Relaxed point defects in HgCdTeS (R3m)

Each is one defect in a periodic cell, named by the atoms that it adds and removes. Nearby atoms may have rearranged, and its site needn't be the most stable one. Unless it was free, the lattice is the bulk crystal's, which may come from another functional.

One Hg vacancy (Cd12Hg11S12Te12, charge +2), relaxed in r2SCAN+rVV10:
47
Lattice="-8.7535 2.5269 -7.1701 -2.1884 -8.8442 -7.1701 -10.9419 1.2635 7.1701" pbc="T T T"
S -11.497 -5.963 -12.279
Cd -11.053 -3.626 -11.175
Te -6.535 -3.906 -8.271
Te -10.933 -3.682 -8.334
Te -15.4 -3.752 -8.242
Te -8.635 0.473 -8.165
Te -3.657 -7.995 -7.317
Hg -17.697 -5.095 -7.348
Hg -8.863 -5.064 -7.163
Hg -13.148 -5.019 -7.243
Hg -10.773 -1.138 -7.248
Hg -4.479 -5.335 -7.134
Hg -15.252 -1.203 -7.141
S -17.389 -5.041 -4.699
S -6.586 -1.327 -4.735
S -10.955 -1.188 -4.666
S -13.067 -5.004 -4.647
S -8.829 -5.015 -4.614
S -4.488 -4.941 -4.559
S -19.701 -1.244 -4.581
S -15.325 -1.241 -4.604
Cd -15.203 -6.313 -4.542
S -13.287 2.61 -4.521
Cd -13.114 -2.462 -3.977
Cd -8.815 -2.476 -3.97
Cd -4.388 -2.463 -4.015
Cd -11.123 1.326 -3.987
Cd -10.936 -6.343 -3.902
Cd -6.638 -6.23 -3.928
Cd -17.509 -2.498 -3.948
Cd -15.415 1.273 -3.942
Cd -5.976 0.917 -3.831
Te -10.84 1.285 -1.155
Te -8.793 -2.668 -1.127
Te -13.205 -2.642 -1.133
Te -4.292 -2.422 -1.132
Te -15.269 1.171 -1.095
Te -6.459 1.227 -1.096
Te -11.285 -6.52 -1.044
Hg -17.674 -0.047 -0.219
Hg -13.011 -0.123 -0.052
Hg -11.035 -3.936 0.023
Hg -8.728 -0.137 -0.024
Hg -4.222 0.093 0.114
S -8.783 0.011 2.521
S -13.085 0.011 2.552
Cd -10.899 -1.269 3.359

One Hg vacancy (Cd12Hg11S12Te12), relaxed in HSE06:
47
Lattice="-8.7535 2.5269 -7.1701 -2.1884 -8.8442 -7.1701 -10.9419 1.2635 7.1701" pbc="T T T"
S -10.894 -6.288 -11.902
Cd -10.949 -3.875 -11.154
Te -15.425 -3.79 -8.275
Te -6.586 -3.793 -8.251
Te -10.969 -3.657 -8.287
Te -3.859 -7.818 -8.2
Te -8.702 0.582 -8.202
Hg -4.463 -5.286 -7.296
Hg -6.812 -1.207 -7.297
Hg -17.692 -5.099 -7.18
Hg -8.88 -5.128 -7.224
Hg -13.17 -5.028 -7.171
Hg -15.308 -1.258 -7.156
Hg -10.782 -1.102 -7.217
S -4.38 -5.071 -4.669
S -6.584 -1.254 -4.67
S -17.492 -5.052 -4.602
S -8.782 -5.071 -4.628
S -13.118 -5.02 -4.616
S -19.689 -1.25 -4.602
S -15.287 -1.245 -4.614
S -10.892 -1.21 -4.641
S -13.062 2.546 -4.643
Cd -4.407 -2.542 -4.051
Cd -6.556 -6.305 -3.983
Cd -13.07 -2.495 -3.959
Cd -8.738 -2.526 -3.982
Cd -15.261 1.3 -3.962
Cd -10.799 1.348 -3.989
Cd -6.643 1.303 -3.985
Cd -10.954 -6.326 -3.903
Cd -17.508 -2.526 -3.937
Cd -15.323 -6.298 -3.823
Te -4.331 -2.495 -1.16
Te -8.811 -2.633 -1.104
Te -13.175 -2.518 -1.116
Te -15.33 1.22 -1.117
Te -6.472 1.172 -1.119
Te -10.903 1.287 -1.124
Te -11.326 -6.555 -1.036
Hg -11.083 -3.944 -0.009
Hg -8.755 -0.057 -0.007
Hg -13.108 0.013 0.048
Hg -4.158 0.073 -0.05
S -8.72 -0.008 2.549
S -13.129 0.003 2.583
Cd -10.928 -1.271 3.341

One Hg vacancy (Cd12Hg11S12Te12, charge -1, atomic moments summing to 0.7 μB), relaxed in HSE06:
47
Lattice="-8.7535 2.5269 -7.1701 -2.1884 -8.8442 -7.1701 -10.9419 1.2635 7.1701" pbc="T T T"
S -10.913 -6.29 -11.895
Cd -10.963 -3.872 -11.156
Te -15.397 -3.814 -8.288
Te -6.6 -3.802 -8.265
Te -10.979 -3.662 -8.29
Te -3.897 -7.822 -8.2
Te -8.733 0.563 -8.2
Hg -4.454 -5.272 -7.325
Hg -6.816 -1.209 -7.333
Hg -10.782 -1.082 -7.261
Hg -17.669 -5.091 -7.208
Hg -8.882 -5.126 -7.241
Hg -13.149 -5.017 -7.146
S -4.385 -5.067 -4.682
S -6.592 -1.252 -4.686
S -10.912 -1.213 -4.659
S -13.08 2.538 -4.662
S -17.502 -5.056 -4.611
S -8.773 -5.06 -4.638
S -13.124 -5.022 -4.599
S -15.308 -1.253 -4.628
S -19.701 -1.243 -4.604
Cd -6.554 -6.314 -3.989
Cd -13.084 -2.489 -3.955
Cd -8.75 -2.512 -3.99
Cd -4.421 -2.54 -4.034
Cd -15.269 1.291 -3.958
Cd -10.824 1.342 -3.99
Cd -6.654 1.299 -3.99
Cd -10.935 -6.309 -3.866
Cd -17.524 -2.531 -3.942
Cd -15.348 -6.301 -3.803
Te -4.385 -2.523 -1.164
Te -8.815 -2.585 -1.118
Te -13.178 -2.489 -1.117
Te -15.325 1.213 -1.122
Te -6.49 1.173 -1.124
Te -10.892 1.304 -1.12
Te -11.244 -6.485 -1.036
Hg -4.153 0.063 -0.096
Hg -11.063 -3.901 -0.024
Hg -6.592 -3.805 -0.014
Hg -13.094 0.037 0.041
Hg -8.748 -0.035 0.018
S -13.14 0.005 2.579
S -8.73 -0.001 2.567
Cd -10.95 -1.276 3.366

One Hg vacancy (Cd12Hg11S12Te12, charge -2), relaxed in HSE06:
47
Lattice="-8.7535 2.5269 -7.1701 -2.1884 -8.8442 -7.1701 -10.9419 1.2635 7.1701" pbc="T T T"
S -10.924 -6.308 -11.882
Cd -10.948 -3.88 -11.162
Te -15.337 -3.848 -8.289
Te -6.57 -3.793 -8.264
Te -10.963 -3.698 -8.294
Te -3.94 -7.844 -8.186
Te -8.764 0.513 -8.189
Hg -4.425 -5.279 -7.334
Hg -6.792 -1.193 -7.329
Hg -10.792 -1.1 -7.299
Hg -8.834 -5.097 -7.226
Hg -17.655 -5.011 -7.239
Hg -13.111 -5.035 -7.115
S -4.37 -5.073 -4.684
S -10.926 -1.231 -4.67
S -6.579 -1.249 -4.682
S -13.095 2.525 -4.667
S -17.492 -5.061 -4.614
S -13.112 -5.037 -4.573
S -8.742 -5.048 -4.628
S -15.321 -1.265 -4.637
S -19.694 -1.248 -4.615
Cd -6.537 -6.328 -3.976
Cd -8.749 -2.499 -3.975
Cd -4.412 -2.549 -4.001
Cd -10.842 1.321 -3.987
Cd -6.644 1.304 -3.991
Cd -17.53 -2.541 -3.938
Cd -13.099 -2.497 -3.943
Cd -15.279 1.275 -3.945
Cd -15.352 -6.313 -3.78
Cd -10.893 -6.291 -3.772
Te -4.414 -2.542 -1.154
Te -13.151 -2.511 -1.11
Te -8.815 -2.515 -1.117
Te -15.324 1.244 -1.112
Te -6.497 1.203 -1.123
Te -10.9 1.291 -1.112
Te -11.25 -6.498 -1.004
Hg -10.986 -3.942 -0.067
Hg -4.163 0.057 -0.123
Hg -6.622 -3.821 -0.045
Hg -13.119 0.015 0.026
Hg -8.73 0.006 0.049
S -13.136 -0.004 2.575
S -8.731 0.007 2.593
Cd -10.953 -1.295 3.387

One Hg vacancy (Cd12Hg11S12Te12, charge +2), loosely relaxed in HSE06:
47
Lattice="-8.7535 2.5269 -7.1701 -2.1884 -8.8442 -7.1701 -10.9419 1.2635 7.1701" pbc="T T T"
S -11.068 -6.218 -11.336
Cd -10.972 -3.701 -11.036
Te -8.741 -0.039 -8.414
Te -6.612 -3.981 -8.345
Te -15.229 -3.618 -8.261
Te -10.904 -3.644 -8.209
Hg -13.095 -5.066 -7.301
Hg -17.371 -5.017 -7.293
Hg -6.601 -1.44 -7.269
Hg -8.886 -5.14 -7.115
Hg -4.4 -4.692 -6.972
Hg -10.944 -1.189 -6.987
S -17.528 -5.053 -4.705
S -13.201 -5.065 -4.672
S -6.653 -1.267 -4.699
Cd -15.365 -6.366 -4.555
S -8.835 -5.056 -4.601
S -19.677 -1.264 -4.557
S -15.302 -1.22 -4.63
S -4.419 -4.992 -4.522
S -10.992 -1.221 -4.497
S -13.176 2.588 -4.46
Cd -6.669 1.291 -4.27
Cd -11.05 -6.37 -4.127
Cd -17.437 -2.538 -4.015
Cd -13.194 -2.544 -3.993
Cd -8.807 -2.529 -3.958
Cd -6.648 -6.243 -3.89
Cd -4.475 -2.426 -3.94
Cd -15.404 1.27 -3.856
Cd -11.015 1.299 -3.781
Te -10.876 -6.343 -1.251
Te -6.479 1.314 -1.282
Te -13.061 -2.836 -1.15
Te -8.688 -2.597 -1.129
Te -4.174 -2.285 -1.115
Te -15.351 1.238 -1.059
Te -11 1.182 -0.98
Hg -13.226 -0.27 -0.167
Hg -8.658 -0.009 -0.17
Hg -6.344 -3.582 -0.006
Hg -10.791 -3.845 0.119
Te -19.283 3.563 0.179
Hg -4.764 -0.005 0.297
S -8.75 -0.015 2.44
S -13.183 -0.035 2.47
Cd -10.949 -1.205 3.03
